Relaxed structures from a DFT study of these cases:
- MoO2Cl2 adsorbed on a full inhibitor layer of pyridine (bound by pyridine → C5H4N* + H*; 3.8 per nm²) on bare C54-TiSi2(001)
- the reaction MoO2Cl2 → MoOCl2* + O* at a full inhibitor layer of pyridine (bound by pyridine → C5H4N* + H*; 3.8 per nm²) on bare C54-TiSi2(001)
- the reaction MoO2Cl2 → MoO2Cl2* (between the inhibitors) at a full inhibitor layer of pyridine (bound by pyridine → C5H4N* + H*; 3.8 per nm²) on bare C54-TiSi2(001)
- the reaction [C5H4N]* + MoO2Cl2 → Cl* + [C5H4N]MoO2Cl* at a full inhibitor layer of pyridine (bound by pyridine → C5H4N* + H*; 3.8 per nm²) on bare C54-TiSi2(001)
- MoO2Cl2 adsorbed on a full inhibitor layer of pyridine (bound by pyridine → C5H4N* + H*; 3.8 per nm²), less one molecule per cell, on bare C54-TiSi2(001)
- the reaction MoO2Cl2 → MoO2Cl* + Cl* at a full inhibitor layer of pyridine (bound by pyridine → C5H4N* + H*; 3.8 per nm²), less one molecule per cell, on bare C54-TiSi2(001)

They can include metastable forms and reference structures, such as a clean host or a free molecule. Learned potentials proposed many of the starting structures, and made any amorphous part.

A slab (C30Cl2H30MoN6O2Si64Ti32), relaxed in r2SCAN+rVV10 with the first 48 atoms held:
167
Lattice="12.5473 0 0 -1.763 12.492 0 0 0 27.5" pbc="T T F"
Si 4.962 0.254 6
Ti 2.242 0.781 6
Si 12.07 1.307 6
Si 9.447 1.816 6
Ti 6.727 2.342 6
Si 4.008 2.869 6
Si 1.384 3.377 6
Ti 11.212 3.904 6
Si 8.493 4.43 6
Si 5.869 4.939 6
Ti 3.15 5.465 6
Si 0.43 5.992 6
Si 10.354 6.5 6
Ti 7.634 7.027 6
Si 4.915 7.553 6
Si 2.292 8.062 6
Ti -0.428 8.588 6
Si 9.4 9.115 6
Si 6.776 9.623 6
Ti 4.057 10.15 6
Si 1.338 10.676 6
Si -1.286 11.184 6
Ti 8.542 11.711 6
Si 5.822 12.238 6
Ti 0 0 8.127
Si 9.828 0.527 8.127
Si 7.204 1.035 8.127
Ti 4.485 1.562 8.127
Si 1.765 2.088 8.127
Si 11.689 2.596 8.127
Ti 8.97 3.123 8.127
Si 6.25 3.65 8.127
Si 3.627 4.158 8.127
Ti 0.907 4.684 8.127
Si 10.735 5.211 8.127
Si 8.112 5.719 8.127
Ti 5.392 6.246 8.127
Si 2.673 6.773 8.127
Si 0.049 7.281 8.127
Ti 9.877 7.808 8.127
Si 7.158 8.334 8.127
Si 4.534 8.842 8.127
Ti 1.815 9.369 8.127
Si -0.905 9.896 8.127
Si 9.019 10.404 8.127
Ti 6.299 10.931 8.127
Si 3.58 11.457 8.127
Si 0.956 11.965 8.127
Si 3.562 0.509 10.211
Si 5.428 2.555 10.238
Si -0.012 3.648 10.249
Si 4.505 5.216 10.214
Si 1.813 5.745 10.214
Ti -0.861 6.174 10.209
Si 9.117 6.658 10.188
Si 6.163 7.38 10.233
Si 0.807 8.345 10.219
Si 0.919 1.044 10.253
Ti 10.762 1.567 10.266
Si 8.029 2.047 10.266
Ti 2.694 3.168 10.282
Si 9.906 4.083 10.268
Ti 3.539 7.87 10.349
Ti 8.096 9.336 10.33
Si 5.373 9.91 10.334
Si 2.744 10.445 10.276
Ti 0.003 10.944 10.32
Si 9.907 11.37 10.324
Ti 6.256 0.023 10.355
Ti 7.179 4.68 10.368
Si 10.745 8.83 10.448
Si 7.202 11.915 10.366
Si 7.791 7.241 11.954
Si 11.298 0.33 12.231
Si 3.285 1.748 12.186
Ti 4.934 3.877 12.285
Si -0.261 4.845 12.332
Si 4.032 6.338 12.277
Ti 1.383 7.037 12.332
Si 11.416 7.338 12.328
Ti 0.643 2.384 12.399
Si 7.812 3.201 12.384
Ti 9.443 5.348 12.396
Si 0.539 9.55 12.375
Si 4.817 11.081 12.437
Si -0.205 12.387 12.39
Ti 8.563 0.708 12.548
Si 10.44 2.871 12.486
Si 2.323 4.648 12.47
Si 7.792 10.668 12.542
Ti 2.204 11.732 12.484
Si 5.873 1.484 12.611
Ti 5.772 8.555 12.619
Si 3.034 9.231 12.616
Ti 10.347 10.121 12.867
Si 6.833 5.341 13.122
O 0.218 0.588 13.284
H 4.659 7.193 13.412
H 6.675 9.932 13.432
H 5.624 11.895 13.543
H -0.373 9.729 13.62
H 0.64 11.778 13.604
H 5.981 4.073 13.802
C 10.306 7.159 13.853
C 2.433 3.954 14.22
C 10.352 2.045 14.295
N 1.629 2.849 14.32
N 9.919 8.41 14.25
C 5.385 0.987 14.407
H 10.472 5.063 14.431
N 1.834 7.532 14.381
C 2.722 8.573 14.405
Mo 8.998 12.115 14.424
N 9.163 1.323 14.523
O 10.469 10.884 14.495
N 2.787 12.406 14.475
C 10.121 6.062 14.712
C 6.556 6.289 14.741
N 6.266 7.615 14.679
H 11.771 3.41 15.193
H 3.714 5.34 15.238
C 3.082 4.464 15.341
C 10.853 2.86 15.364
H 0.606 6.244 15.422
H 0.848 1.365 15.545
C 1.479 2.246 15.51
H 6.249 2.616 15.478
C 1.307 7.066 15.522
C 9.525 8.585 15.52
C 5.629 1.735 15.559
C 3.089 9.131 15.625
H 3.773 9.97 15.633
H 1.512 11.246 15.616
C 2.22 12.066 15.648
C 8.563 1.408 15.749
H 5.753 9.303 15.724
Cl 7.304 11.006 15.715
C 5.976 8.256 15.821
H 9.348 9.6 15.832
H 7.707 0.77 15.879
H 6.805 4.563 15.981
C 6.554 5.618 15.965
C 9.621 6.247 15.992
C 9.368 7.541 16.417
C 10.206 2.949 16.559
C 2.88 3.87 16.581
H 9.47 5.394 16.64
Cl 11.657 0.114 16.659
C 2.066 2.744 16.661
C 4.254 0.241 16.824
C 5.093 1.352 16.776
C 9.018 2.204 16.756
C 1.623 7.609 16.756
C 2.533 8.659 16.808
C 6.255 6.29 17.139
C 5.96 7.643 17.062
H 10.621 3.545 17.364
H 9.036 7.76 17.422
H 3.354 4.279 17.467
H 1.88 2.236 17.599
H 1.156 7.216 17.65
H 5.301 1.926 17.672
H 8.502 2.201 17.707
H 2.009 12.418 17.741
H 2.793 9.117 17.756
H 5.72 8.231 17.938
H 6.263 5.772 18.092

A slab (C30Cl2H30MoN6O2Si64Ti32), relaxed in r2SCAN+rVV10 with the first 48 atoms held:
167
Lattice="12.5473 0 0 -1.763 12.492 0 0 0 27.5" pbc="T T F"
Si 4.962 0.254 6
Ti 2.242 0.781 6
Si 12.07 1.307 6
Si 9.447 1.816 6
Ti 6.727 2.342 6
Si 4.008 2.869 6
Si 1.384 3.377 6
Ti 11.212 3.904 6
Si 8.493 4.43 6
Si 5.869 4.939 6
Ti 3.15 5.465 6
Si 0.43 5.992 6
Si 10.354 6.5 6
Ti 7.634 7.027 6
Si 4.915 7.553 6
Si 2.292 8.062 6
Ti -0.428 8.588 6
Si 9.4 9.115 6
Si 6.776 9.623 6
Ti 4.057 10.15 6
Si 1.338 10.676 6
Si -1.286 11.184 6
Ti 8.542 11.711 6
Si 5.822 12.238 6
Ti 0 0 8.127
Si 9.828 0.527 8.127
Si 7.204 1.035 8.127
Ti 4.485 1.562 8.127
Si 1.765 2.088 8.127
Si 11.689 2.596 8.127
Ti 8.97 3.123 8.127
Si 6.25 3.65 8.127
Si 3.627 4.158 8.127
Ti 0.907 4.684 8.127
Si 10.735 5.211 8.127
Si 8.112 5.719 8.127
Ti 5.392 6.246 8.127
Si 2.673 6.773 8.127
Si 0.049 7.281 8.127
Ti 9.877 7.808 8.127
Si 7.158 8.334 8.127
Si 4.534 8.842 8.127
Ti 1.815 9.369 8.127
Si -0.905 9.896 8.127
Si 9.019 10.404 8.127
Ti 6.299 10.931 8.127
Si 3.58 11.457 8.127
Si 0.956 11.965 8.127
Si 3.559 0.514 10.226
Si 0.915 1.02 10.239
Si 5.399 2.566 10.235
Si 4.495 5.214 10.221
Si 1.812 5.73 10.232
Si 9.105 6.671 10.193
Si 6.164 7.372 10.243
Si 0.827 8.344 10.22
Ti 6.271 0.028 10.339
Si 8.049 2.067 10.257
Ti 2.682 3.146 10.296
Si -0.015 3.628 10.26
Si 9.889 4.122 10.271
Ti -0.861 6.197 10.262
Ti 8.114 9.318 10.285
Si 5.386 9.912 10.309
Si 2.74 10.453 10.282
Ti 0.023 10.93 10.299
Si 9.895 11.385 10.281
Si 7.219 11.906 10.298
Ti 10.76 1.546 10.355
Ti 7.168 4.697 10.363
Ti 3.539 7.861 10.356
Si 10.76 8.857 10.423
Si 7.803 7.284 11.969
Si 3.309 1.748 12.21
Si 11.45 0.147 12.291
Ti 4.95 3.879 12.298
Si -0.273 4.81 12.336
Si 4.021 6.304 12.297
Ti 8.598 0.716 12.438
Ti 0.579 2.298 12.41
Si 7.8 3.23 12.361
Ti 9.413 5.401 12.425
Ti 1.397 7.028 12.354
Si 11.432 7.51 12.353
Si 0.529 9.56 12.375
Si 7.835 10.69 12.357
Si 4.854 11.105 12.399
Si -0.274 12.376 12.382
Si 2.271 4.572 12.52
Ti 2.229 11.759 12.509
Si 5.955 1.513 12.565
Si 10.442 2.998 12.556
Ti 5.784 8.595 12.59
Si 3.037 9.247 12.577
Ti 10.483 10.248 12.745
Si 6.805 5.397 13.183
H 4.647 7.245 13.362
H 6.809 9.971 13.377
H 5.738 11.923 13.47
H -0.379 9.973 13.588
H 0.653 11.852 13.605
H 5.996 4.11 13.843
C 10.494 7.305 13.948
C 2.347 3.776 14.249
C 10.286 2.288 14.331
N 1.51 2.691 14.329
H 10.458 5.183 14.322
C 5.654 0.981 14.367
N 9.434 1.216 14.383
N 2.002 7.489 14.379
C 2.825 8.582 14.368
N 4.701 0.011 14.476
N 10.226 8.599 14.495
C 10.109 6.173 14.648
N 6.292 7.785 14.611
C 6.4 6.433 14.738
Cl 10.21 11.483 14.91
H 3.755 5.021 15.273
H 6.975 2.314 15.391
H 11.562 3.602 15.442
C 3.112 4.152 15.351
H 0.804 1.105 15.463
C 6.215 1.55 15.51
C 1.452 1.976 15.469
C 10.886 2.756 15.497
H 0.971 6.086 15.483
C 1.633 6.943 15.543
C 9.241 8.662 15.536
H 3.842 10.04 15.539
H 6.808 12.224 15.524
C 9.228 0.594 15.555
C 3.227 9.151 15.564
H 8.593 9.529 15.558
H 6.089 9.606 15.556
C 6.098 8.532 15.71
H 1.701 11.403 15.725
C 2.503 12.135 15.696
C 9.403 6.256 15.864
O 0.143 10.127 15.887
H 6.203 4.751 16.046
C 6.157 5.833 15.975
C 8.952 7.489 16.264
Mo -1.254 9.194 16.284
H 9.184 5.36 16.431
C 3.026 3.431 16.535
C 2.185 2.322 16.59
C 9.806 1.016 16.738
C 10.643 2.126 16.711
C 5.802 1.136 16.766
C 2.027 7.466 16.764
C 2.81 8.607 16.772
C 4.802 0.17 16.858
O -0.783 7.731 17
C 5.885 7.989 16.962
C 5.873 6.604 17.091
H 8.336 7.589 17.145
H 3.611 3.725 17.4
H 2.1 1.715 17.482
H 11.117 2.483 17.619
H 9.625 0.464 17.651
H 6.241 1.566 17.66
H 1.662 7.015 17.676
H 3.087 9.075 17.71
H 5.726 8.643 17.81
H 2.655 12.328 17.814
H 5.679 6.141 18.051
Cl 10.288 10.296 18.098

A slab (C25Cl2H25MoN5O2Si64Ti32), relaxed in r2SCAN+rVV10 with the first 48 atoms held:
156
Lattice="12.5473 0 0 -1.763 12.492 0 0 0 25" pbc="T T F"
Si 4.962 0.254 6
Ti 2.242 0.781 6
Si 12.07 1.307 6
Si 9.447 1.816 6
Ti 6.727 2.342 6
Si 4.008 2.869 6
Si 1.384 3.377 6
Ti 11.212 3.904 6
Si 8.493 4.43 6
Si 5.869 4.939 6
Ti 3.15 5.465 6
Si 0.43 5.992 6
Si 10.354 6.5 6
Ti 7.634 7.027 6
Si 4.915 7.553 6
Si 2.292 8.062 6
Ti -0.428 8.588 6
Si 9.4 9.115 6
Si 6.776 9.623 6
Ti 4.057 10.15 6
Si 1.338 10.676 6
Si -1.286 11.184 6
Ti 8.542 11.711 6
Si 5.822 12.238 6
Ti 0 0 8.127
Si 9.828 0.527 8.127
Si 7.204 1.035 8.127
Ti 4.485 1.562 8.127
Si 1.765 2.088 8.127
Si 11.689 2.596 8.127
Ti 8.97 3.123 8.127
Si 6.25 3.65 8.127
Si 3.627 4.158 8.127
Ti 0.907 4.684 8.127
Si 10.735 5.211 8.127
Si 8.112 5.719 8.127
Ti 5.392 6.246 8.127
Si 2.673 6.773 8.127
Si 0.049 7.281 8.127
Ti 9.877 7.808 8.127
Si 7.158 8.334 8.127
Si 4.534 8.842 8.127
Ti 1.815 9.369 8.127
Si -0.905 9.896 8.127
Si 9.019 10.404 8.127
Ti 6.299 10.931 8.127
Si 3.58 11.457 8.127
Si 0.956 11.965 8.127
Si 3.551 0.519 10.223
Si 5.415 2.584 10.241
Si 4.493 5.209 10.238
Si 1.822 5.747 10.244
Si 9.1 6.688 10.214
Si 6.164 7.335 10.194
Si 0.829 8.352 10.236
Si 5.342 9.942 10.227
Ti 6.253 0.038 10.33
Si 0.901 1.02 10.262
Ti 10.762 1.553 10.347
Si 8.054 2.056 10.262
Ti 2.694 3.156 10.319
Si -0.011 3.643 10.285
Si 9.901 4.12 10.261
Ti 7.198 4.681 10.336
Ti -0.866 6.2 10.251
Ti 8.087 9.317 10.295
Si 2.711 10.462 10.281
Ti 0.016 10.936 10.31
Si 9.878 11.386 10.308
Si 7.251 11.918 10.273
Ti 3.554 7.858 10.37
Si 10.751 8.865 10.474
Si 7.681 7.179 11.991
Si 3.286 1.722 12.225
Si 11.416 0.197 12.293
Ti 4.919 3.861 12.32
Si 4.158 6.359 12.347
Ti 5.743 8.666 12.347
Ti 0.595 2.327 12.441
Si 7.772 3.164 12.384
Si -0.261 4.858 12.372
Ti 9.425 5.374 12.405
Ti 1.433 7.067 12.382
Si 11.478 7.456 12.374
Si 0.534 9.573 12.399
Si 7.621 10.591 12.378
Si 4.958 11.142 12.364
Si -0.28 12.364 12.413
Ti 8.603 0.67 12.46
Si 2.311 4.651 12.519
Ti 2.233 11.747 12.494
Si 5.918 1.475 12.569
Si 10.444 2.994 12.557
Si 3.083 9.295 12.583
Ti 10.364 10.294 12.809
Si 6.882 5.205 13.056
H 4.951 7.234 13.446
H 6.868 9.666 13.525
H 5.695 11.989 13.537
H -0.455 9.842 13.604
H 0.664 11.804 13.622
C 10.286 7.363 13.813
N 9.635 8.557 14.004
C 2.434 3.854 14.23
C 10.332 2.269 14.323
N 1.595 2.768 14.333
C 5.635 0.923 14.371
N 9.496 1.182 14.386
N 2.012 7.603 14.416
C 2.958 8.589 14.366
N 2.963 12.401 14.463
H 10.703 5.407 14.627
C 10.07 6.288 14.692
O 10.322 11.033 14.699
C 8.743 8.641 15.011
H 8.242 9.593 15.127
H 3.894 5.09 15.194
C 3.248 4.224 15.299
H 6.9 2.292 15.422
H 11.626 3.585 15.408
H 0.924 1.196 15.506
C 6.184 1.483 15.523
C 1.578 2.06 15.477
C 10.957 2.734 15.479
C 3.619 8.98 15.527
H 4.389 9.742 15.464
H 6.923 12.166 15.544
C 9.334 0.544 15.56
H 0.882 6.321 15.57
C 1.659 7.077 15.597
C 9.084 6.372 15.678
H 1.838 11.173 15.689
C 2.588 11.955 15.675
C 8.403 7.564 15.829
H 8.885 5.522 16.321
O -0.888 8.811 16.285
Mo 10.796 10.262 16.259
C 3.211 3.496 16.482
C 2.36 2.397 16.568
H 7.65 7.702 16.593
C 9.946 0.961 16.728
C 10.765 2.086 16.691
C 3.257 8.427 16.749
C 5.812 1.002 16.77
C 2.246 7.472 16.786
C 3.112 12.465 16.846
H 3.837 3.776 17.32
H 2.307 1.788 17.459
Cl -0.512 11.769 17.498
H 9.797 0.398 17.638
H 11.266 2.432 17.588
H 6.238 1.428 17.672
H 1.908 7.04 17.718
H 3.744 8.748 17.663
H 2.768 12.074 17.795
Cl 9.112 10.226 17.868

A slab (C25Cl2H25MoN5O2Si64Ti32), relaxed in r2SCAN+rVV10 with the first 48 atoms held:
156
Lattice="12.5473 0 0 -1.763 12.492 0 0 0 25" pbc="T T F"
Si 4.962 0.254 6
Ti 2.242 0.781 6
Si 12.07 1.307 6
Si 9.447 1.816 6
Ti 6.727 2.342 6
Si 4.008 2.869 6
Si 1.384 3.377 6
Ti 11.212 3.904 6
Si 8.493 4.43 6
Si 5.869 4.939 6
Ti 3.15 5.465 6
Si 0.43 5.992 6
Si 10.354 6.5 6
Ti 7.634 7.027 6
Si 4.915 7.553 6
Si 2.292 8.062 6
Ti -0.428 8.588 6
Si 9.4 9.115 6
Si 6.776 9.623 6
Ti 4.057 10.15 6
Si 1.338 10.676 6
Si -1.286 11.184 6
Ti 8.542 11.711 6
Si 5.822 12.238 6
Ti 0 0 8.127
Si 9.828 0.527 8.127
Si 7.204 1.035 8.127
Ti 4.485 1.562 8.127
Si 1.765 2.088 8.127
Si 11.689 2.596 8.127
Ti 8.97 3.123 8.127
Si 6.25 3.65 8.127
Si 3.627 4.158 8.127
Ti 0.907 4.684 8.127
Si 10.735 5.211 8.127
Si 8.112 5.719 8.127
Ti 5.392 6.246 8.127
Si 2.673 6.773 8.127
Si 0.049 7.281 8.127
Ti 9.877 7.808 8.127
Si 7.158 8.334 8.127
Si 4.534 8.842 8.127
Ti 1.815 9.369 8.127
Si -0.905 9.896 8.127
Si 9.019 10.404 8.127
Ti 6.299 10.931 8.127
Si 3.58 11.457 8.127
Si 0.956 11.965 8.127
Si 3.549 0.523 10.221
Si 5.414 2.586 10.239
Si 4.492 5.208 10.24
Si 9.097 6.691 10.213
Si 6.172 7.333 10.2
Si 0.823 8.346 10.237
Si 5.35 9.941 10.232
Ti 6.253 0.039 10.328
Si 0.895 1.023 10.251
Ti 10.759 1.555 10.341
Si 8.051 2.061 10.261
Ti 2.692 3.16 10.322
Si -0.015 3.646 10.28
Si 9.896 4.126 10.263
Ti 7.195 4.68 10.331
Si 1.818 5.742 10.252
Ti -0.871 6.206 10.264
Ti 8.085 9.316 10.285
Si 2.715 10.463 10.278
Ti 0.017 10.937 10.312
Si 9.877 11.379 10.298
Si 7.245 11.911 10.278
Ti 3.557 7.856 10.376
Si 10.757 8.868 10.471
Si 7.701 7.198 12.003
Si 3.294 1.728 12.223
Si 11.418 0.198 12.28
Ti 4.925 3.86 12.319
Ti 5.736 8.656 12.349
Ti 0.576 2.314 12.425
Si 7.775 3.171 12.385
Si -0.264 4.85 12.368
Ti 9.439 5.382 12.416
Si 4.14 6.344 12.354
Ti 1.417 7.064 12.388
Si 11.444 7.481 12.406
Si 0.541 9.569 12.407
Si 7.675 10.59 12.379
Si 4.922 11.132 12.358
Si -0.261 12.39 12.4
Ti 8.598 0.669 12.45
Ti 2.231 11.752 12.491
Si 5.923 1.474 12.572
Si 10.421 2.977 12.552
Si 2.292 4.634 12.555
Si 3.074 9.287 12.586
Ti 10.367 10.307 12.853
Si 6.884 5.219 13.041
H 4.947 7.221 13.439
H 6.843 9.715 13.493
H 5.718 11.943 13.508
H -0.377 9.855 13.641
H 0.659 11.83 13.618
C 10.257 7.38 13.871
N 9.699 8.637 14.147
C 10.326 2.242 14.321
N 1.557 2.708 14.324
C 2.395 3.796 14.262
C 5.654 0.904 14.372
N 9.514 1.139 14.375
N 2.019 7.601 14.419
C 2.971 8.58 14.368
H 10.491 5.344 14.501
N 2.975 12.387 14.457
C 9.939 6.277 14.649
O 10.402 11.093 14.578
C 8.795 8.718 15.229
H 8.09 9.545 15.176
C 3.21 4.114 15.346
H 3.86 4.982 15.283
H 0.892 1.069 15.419
C 1.54 1.941 15.43
H 6.94 2.245 15.435
H 11.592 3.578 15.416
C 9.393 0.466 15.534
C 6.218 1.44 15.528
C 10.953 2.702 15.475
C 3.654 8.952 15.521
H 4.43 9.708 15.457
H 7.004 12.072 15.509
H 0.888 6.323 15.577
C 1.677 7.065 15.599
C 8.967 6.348 15.686
H 1.837 11.158 15.676
C 2.604 11.923 15.662
C 8.38 7.544 15.938
Mo 10.601 9.797 15.923
O -0.915 8.472 16.102
H 8.693 5.451 16.227
C 2.327 2.225 16.532
C 3.174 3.329 16.493
C 10.024 0.865 16.698
C 10.805 2.016 16.673
H 7.612 7.659 16.691
C 3.308 8.384 16.742
C 5.854 0.939 16.77
C 2.285 7.443 16.784
C 3.145 12.411 16.838
Cl -0.539 11.34 17.109
H 3.805 3.568 17.341
H 2.277 1.566 17.389
H 9.924 0.264 17.591
H 11.312 2.354 17.569
H 6.293 1.345 17.674
H 1.955 7.007 17.717
H 3.817 8.684 17.65
Cl 9.16 10.05 17.804
H 2.803 12.007 17.782

A slab (C25Cl2H25MoN5O2Si64Ti32), relaxed in r2SCAN+rVV10 with the first 48 atoms held:
156
Lattice="12.5473 0 0 -1.763 12.492 0 0 0 25" pbc="T T F"
Si 4.962 0.254 6
Ti 2.242 0.781 6
Si 12.07 1.307 6
Si 9.447 1.816 6
Ti 6.727 2.342 6
Si 4.008 2.869 6
Si 1.384 3.377 6
Ti 11.212 3.904 6
Si 8.493 4.43 6
Si 5.869 4.939 6
Ti 3.15 5.465 6
Si 0.43 5.992 6
Si 10.354 6.5 6
Ti 7.634 7.027 6
Si 4.915 7.553 6
Si 2.292 8.062 6
Ti -0.428 8.588 6
Si 9.4 9.115 6
Si 6.776 9.623 6
Ti 4.057 10.15 6
Si 1.338 10.676 6
Si -1.286 11.184 6
Ti 8.542 11.711 6
Si 5.822 12.238 6
Ti 0 0 8.127
Si 9.828 0.527 8.127
Si 7.204 1.035 8.127
Ti 4.485 1.562 8.127
Si 1.765 2.088 8.127
Si 11.689 2.596 8.127
Ti 8.97 3.123 8.127
Si 6.25 3.65 8.127
Si 3.627 4.158 8.127
Ti 0.907 4.684 8.127
Si 10.735 5.211 8.127
Si 8.112 5.719 8.127
Ti 5.392 6.246 8.127
Si 2.673 6.773 8.127
Si 0.049 7.281 8.127
Ti 9.877 7.808 8.127
Si 7.158 8.334 8.127
Si 4.534 8.842 8.127
Ti 1.815 9.369 8.127
Si -0.905 9.896 8.127
Si 9.019 10.404 8.127
Ti 6.299 10.931 8.127
Si 3.58 11.457 8.127
Si 0.956 11.965 8.127
Si 3.549 0.524 10.225
Si 0.9 1.018 10.249
Si 5.415 2.587 10.236
Si 4.496 5.205 10.238
Si 1.821 5.736 10.248
Si 9.098 6.692 10.214
Si 6.176 7.332 10.202
Si 0.827 8.348 10.242
Si 5.353 9.941 10.232
Ti 6.253 0.04 10.328
Ti 10.76 1.554 10.342
Si 8.053 2.064 10.261
Ti 2.694 3.158 10.313
Si -0.013 3.643 10.272
Si 9.9 4.126 10.261
Ti 7.198 4.681 10.33
Ti -0.864 6.213 10.276
Ti 8.08 9.319 10.277
Si 2.724 10.466 10.277
Si 9.87 11.388 10.295
Si 7.237 11.916 10.281
Ti 3.561 7.849 10.367
Si 10.749 8.857 10.41
Ti 0.019 10.923 10.356
Si 7.707 7.215 12.009
Si 3.291 1.74 12.218
Si 11.432 0.195 12.288
Ti 4.933 3.861 12.316
Si 4.138 6.339 12.347
Ti 5.727 8.655 12.346
Ti 8.598 0.679 12.448
Ti 0.571 2.312 12.417
Si 7.775 3.175 12.384
Si -0.259 4.833 12.358
Ti 9.435 5.384 12.412
Ti 1.424 7.047 12.376
Si 11.429 7.567 12.385
Si 7.686 10.598 12.377
Si 4.907 11.129 12.356
Si -0.263 12.404 12.421
Si 0.545 9.535 12.501
Ti 2.24 11.77 12.502
Si 5.929 1.477 12.569
Si 10.43 2.987 12.55
Si 2.297 4.621 12.553
Si 3.054 9.278 12.565
Ti 10.301 10.238 12.775
Si 6.889 5.224 13.036
H 4.956 7.212 13.426
H 6.841 9.73 13.485
H 5.732 11.933 13.492
H 0.626 11.932 13.659
C 10.249 7.364 13.85
H 0.25 9.846 13.957
N 9.664 8.61 14.134
C 10.324 2.259 14.318
N 1.551 2.699 14.319
C 2.397 3.783 14.259
C 5.663 0.915 14.37
N 9.506 1.16 14.375
N 2.047 7.586 14.404
C 2.986 8.578 14.354
H 10.555 5.347 14.503
O 10.581 11.018 14.467
N 2.989 12.395 14.459
C 9.981 6.264 14.648
C 8.78 8.683 15.228
H 8.061 9.497 15.186
C 3.215 4.093 15.344
H 3.87 4.957 15.282
H 0.879 1.063 15.412
C 1.531 1.93 15.424
H 6.941 2.265 15.43
H 11.594 3.593 15.411
C 9.371 0.5 15.54
C 6.225 1.456 15.524
C 10.946 2.725 15.474
C 3.65 8.971 15.512
H 4.412 9.74 15.45
H 6.979 12.108 15.519
H 0.929 6.295 15.561
C 1.704 7.052 15.585
C 9.022 6.321 15.699
H 1.858 11.161 15.68
C 2.622 11.929 15.665
Mo 10.614 9.762 15.871
C 8.412 7.505 15.957
O -0.953 8.415 16.112
H 8.784 5.423 16.256
C 2.322 2.206 16.526
C 3.175 3.305 16.489
C 9.989 0.91 16.707
C 10.779 2.055 16.678
H 7.66 7.608 16.728
C 3.297 8.41 16.734
C 5.866 0.954 16.767
C 2.293 7.449 16.773
C 3.164 12.42 16.838
Cl -0.493 11.281 17.055
H 3.809 3.538 17.337
H 2.27 1.545 17.381
H 9.873 0.322 17.606
H 11.279 2.4 17.575
H 3.786 8.732 17.646
H 6.305 1.363 17.671
H 1.962 7.014 17.705
Cl 9.149 10.141 17.717
H 2.828 12.014 17.784
